Relaxed structures: F-43m ZnTe(110) on Immm LiC(011)

3 cells of ZnTe(110) on 6 of LiC(011), with [1-1-2] along [01-1]; the film is strained by +1.9% and −3.7% in the plane and +1.0% along its normal. The learned potential PET-MAD placed the film on the substrate, for up to three pairs of terminations. DFT then relaxed up to 6 Å on each side of the interface, with the rest of the substrate held and the rest of the film rigid, and the same atoms of each slab alone.

The interface (72 C, 72 Li, 27 Te and 27 Zn atoms), relaxed in r2SCAN+rVV10:
198
Lattice="0 7.1802 0 -10.7454 0 0 0 0 53.76" pbc="T T F"
Li -7.164 1.251 6.954
Li -3.582 1.251 6.954
Li -0.001 1.251 6.954
Li -8.955 4.841 6.954
Li -5.373 4.841 6.954
Li -1.792 4.841 6.954
C -7.165 3.341 7.333
C -3.583 3.341 7.333
C -0.001 3.341 7.333
C -8.956 6.931 7.333
C -5.374 6.931 7.333
C -1.792 6.931 7.333
C -8.954 0.633 8.216
C -5.372 0.633 8.216
C -1.79 0.633 8.216
C -7.163 4.223 8.216
C -3.581 4.223 8.216
C 0.001 4.223 8.216
Li -8.951 2.765 8.696
Li -5.369 2.765 8.696
Li -1.788 2.765 8.696
Li -10.742 6.355 8.696
Li -7.16 6.355 8.696
Li -3.579 6.355 8.696
Li -8.956 0.87 10.408
Li -5.374 0.87 10.408
Li -1.793 0.87 10.408
Li -7.165 4.46 10.408
Li -3.583 4.46 10.408
Li -0.002 4.46 10.408
C -8.958 3.019 10.886
C -5.377 3.019 10.886
C -1.795 3.019 10.886
C -7.167 6.609 10.886
C -3.586 6.609 10.886
C -0.004 6.609 10.886
C -7.164 0.268 11.81
C -3.582 0.268 11.81
C 0 0.268 11.81
C -8.954 3.858 11.81
C -5.373 3.858 11.81
C -1.791 3.858 11.81
Li -7.164 2.406 12.277
Li -3.582 2.406 12.277
Li 0 2.406 12.277
Li -8.954 5.997 12.277
Li -5.373 5.997 12.277
Li -1.791 5.997 12.277
Li -7.164 0.515 13.986
Li -3.582 0.515 13.986
Li 0 0.515 13.986
Li -8.954 4.105 13.986
Li -5.373 4.105 13.986
Li -1.791 4.105 13.986
C -7.164 2.654 14.452
C -3.582 2.654 14.452
C 0 2.654 14.452
C -8.954 6.244 14.452
C -5.373 6.244 14.452
C -1.791 6.244 14.452
C -7.164 3.493 15.382
C -3.582 3.493 15.382
C 0 3.493 15.382
C -8.954 7.083 15.382
C -5.373 7.083 15.382
C -1.791 7.083 15.382
Li -8.954 2.041 15.849
Li -5.373 2.041 15.849
Li -1.791 2.041 15.849
Li -7.164 5.631 15.849
Li -3.582 5.631 15.849
Li 0 5.631 15.849
Li -8.954 0.149 17.557
Li -5.373 0.149 17.557
Li -1.791 0.149 17.557
Li -7.164 3.74 17.557
Li -3.582 3.74 17.557
Li 0 3.74 17.557
C -8.954 2.288 18.024
C -5.373 2.288 18.024
C -1.791 2.288 18.024
C -7.164 5.878 18.024
C -3.582 5.878 18.024
C 0 5.878 18.024
C -8.954 3.127 18.953
C -5.373 3.127 18.953
C -1.791 3.127 18.953
C -7.164 6.718 18.953
C -3.582 6.718 18.953
C 0 6.718 18.953
Li -7.164 1.676 19.42
Li -3.582 1.676 19.42
Li 0 1.676 19.42
Li -8.954 5.266 19.42
Li -5.373 5.266 19.42
Li -1.791 5.266 19.42
Li -8.954 3.374 21.128
Li -5.373 3.374 21.128
Li -1.791 3.374 21.128
Li -7.164 6.965 21.128
Li -3.582 6.965 21.128
Li 0 6.965 21.128
C -7.164 1.923 21.595
C -3.582 1.923 21.595
C 0 1.923 21.595
C -8.954 5.513 21.595
C -5.373 5.513 21.595
C -1.791 5.513 21.595
C -10.702 2.732 22.547
C -7.207 2.74 22.54
C -3.581 2.79 22.495
C -8.953 6.354 22.525
C -5.38 6.359 22.513
C -1.783 6.362 22.512
Li -8.95 1.315 22.877
Li -5.36 1.3 22.987
Li -1.804 1.319 22.984
Li -7.156 4.886 23.026
Li -3.581 4.913 22.993
Li -0.002 4.881 23.025
Li -10.686 2.964 24.748
Li -7.241 2.977 24.733
Li -3.581 3.046 24.673
Li -5.348 6.584 24.688
Li -1.823 6.637 24.68
Li -8.944 6.468 24.782
C -5.385 1.457 25.118
C -1.783 1.576 25.12
C -3.576 5.164 25.146
C -10.667 5.027 25.209
C -7.228 5.061 25.206
C -5.388 2.494 25.813
C -1.803 2.512 25.95
C -0.046 6.045 25.922
C -8.934 2.047 25.979
C -7.104 6.042 25.973
C -3.577 6.057 26.023
Li -5.356 4.483 26.436
Li -1.804 4.565 26.437
Li -3.542 0.944 26.532
Li -0.268 0.83 26.588
Li -6.972 0.867 26.622
Li -8.932 4.396 26.623
C -9.04 1.842 27.209
Zn -9.428 1.144 29.05
Te -1.405 0.886 29.182
Te -5.018 3.29 29.173
Te -8.616 5.756 29.154
Zn -2.535 3.076 29.824
Zn -6.155 5.509 29.817
Te -8.564 2.191 31.344
Zn -5.941 2.27 31.431
Zn -9.402 4.671 31.384
Zn -2.234 7.035 31.418
Te -1.325 4.602 31.494
Te -4.91 7.032 31.474
Te -1.347 1.006 33.609
Zn -9.438 1.067 33.568
Te -4.952 3.402 33.599
Zn -2.303 3.433 33.637
Te -8.52 5.798 33.597
Zn -5.877 5.845 33.624
Te -8.52 2.209 35.776
Zn -5.871 2.251 35.776
Zn -9.453 4.645 35.776
Te -1.356 4.603 35.776
Te -4.938 6.996 35.776
Zn -2.289 7.038 35.776
Te -1.356 1.013 37.948
Zn -9.453 1.055 37.948
Te -4.938 3.406 37.948
Zn -2.289 3.448 37.948
Te -8.52 5.8 37.948
Zn -5.871 5.841 37.948
Te -8.52 2.209 40.12
Zn -5.871 2.251 40.12
Zn -9.453 4.645 40.12
Te -1.356 4.603 40.12
Te -4.938 6.996 40.12
Zn -2.289 7.038 40.12
Zn -9.464 1.047 42.26
Te -1.368 1.001 42.307
Te -4.95 3.394 42.307
Zn -2.301 3.44 42.26
Te -8.532 5.788 42.307
Zn -5.882 5.833 42.26
Te -8.524 2.217 44.423
Te -1.36 4.61 44.423
Te -4.942 7.004 44.423
Zn -5.864 2.268 44.538
Zn -9.446 4.662 44.538
Zn -2.282 7.055 44.538
Zn -9.75 0.686 46.096
Zn -2.587 3.079 46.096
Zn -6.169 5.472 46.096
Te -1.47 0.879 46.826
Te -5.052 3.273 46.826
Te -8.633 5.666 46.826

The strained slab of F-43m ZnTe(110) alone (27 Te and 27 Zn atoms), relaxed in r2SCAN+rVV10:
54
Lattice="0 7.1802 0 -10.7454 0 0 0 0 32" pbc="T T F"
Te -1.463 0.877 7.121
Te -5.045 3.271 7.122
Te -8.629 5.664 7.12
Zn -9.745 0.683 7.853
Zn -2.581 3.073 7.854
Zn -6.164 5.468 7.853
Zn -5.858 2.266 9.411
Zn -9.438 4.66 9.411
Zn -2.275 7.052 9.411
Te -8.518 2.214 9.526
Te -1.353 4.607 9.526
Te -4.936 7.001 9.525
Te -1.36 1.002 11.639
Te -4.944 3.395 11.641
Te -8.525 5.787 11.642
Zn -9.457 1.045 11.69
Zn -2.294 3.439 11.69
Zn -5.876 5.833 11.69
Te -8.51 2.211 13.829
Zn -5.862 2.253 13.829
Zn -9.443 4.646 13.829
Te -1.347 4.604 13.829
Te -4.928 6.998 13.829
Zn -2.28 7.04 13.829
Te -1.347 1.014 16.001
Zn -9.443 1.056 16.001
Te -4.928 3.408 16.001
Zn -2.28 3.45 16.001
Te -8.51 5.801 16.001
Zn -5.862 5.843 16.001
Te -8.51 2.211 18.174
Zn -5.862 2.253 18.173
Zn -9.443 4.646 18.173
Te -1.347 4.604 18.174
Te -4.928 6.998 18.174
Zn -2.28 7.04 18.173
Zn -9.455 1.048 20.313
Zn -2.291 3.442 20.313
Zn -5.873 5.835 20.313
Te -1.359 1.002 20.36
Te -4.94 3.396 20.36
Te -8.522 5.789 20.36
Te -8.514 2.219 22.476
Te -1.351 4.612 22.476
Te -4.933 7.005 22.476
Zn -5.855 2.27 22.591
Zn -9.436 4.663 22.591
Zn -2.273 7.057 22.591
Zn -9.741 0.687 24.149
Zn -2.578 3.08 24.149
Zn -6.159 5.474 24.149
Te -1.46 0.881 24.88
Te -5.042 3.274 24.88
Te -8.624 5.668 24.88
